Relaxed structures: AgIn2 with Cu on 2 of 8 Ag sites

The cell and atoms relaxed within their starting symmetry. The learned potential PET-MAD chose the sites of any additives.

The crystal (Ag6Cu2In16), relaxed in r2SCAN:
{"group": "I4/m", "cell": {"a": 9.673, "c": 11.119}, "sites": [["Ag", "4e", 0, 0, 0.1293], ["Ag", "8g", 0, 0.5, 0.125], ["Cu", "4e", 0, 0, 0.3802], ["In", "8h", 0.09, 0.2391, 0.5], ["In", "8h", 0.0962, 0.248, 0], ["In", "16i", 0.0934, 0.7561, 0.2571]]}
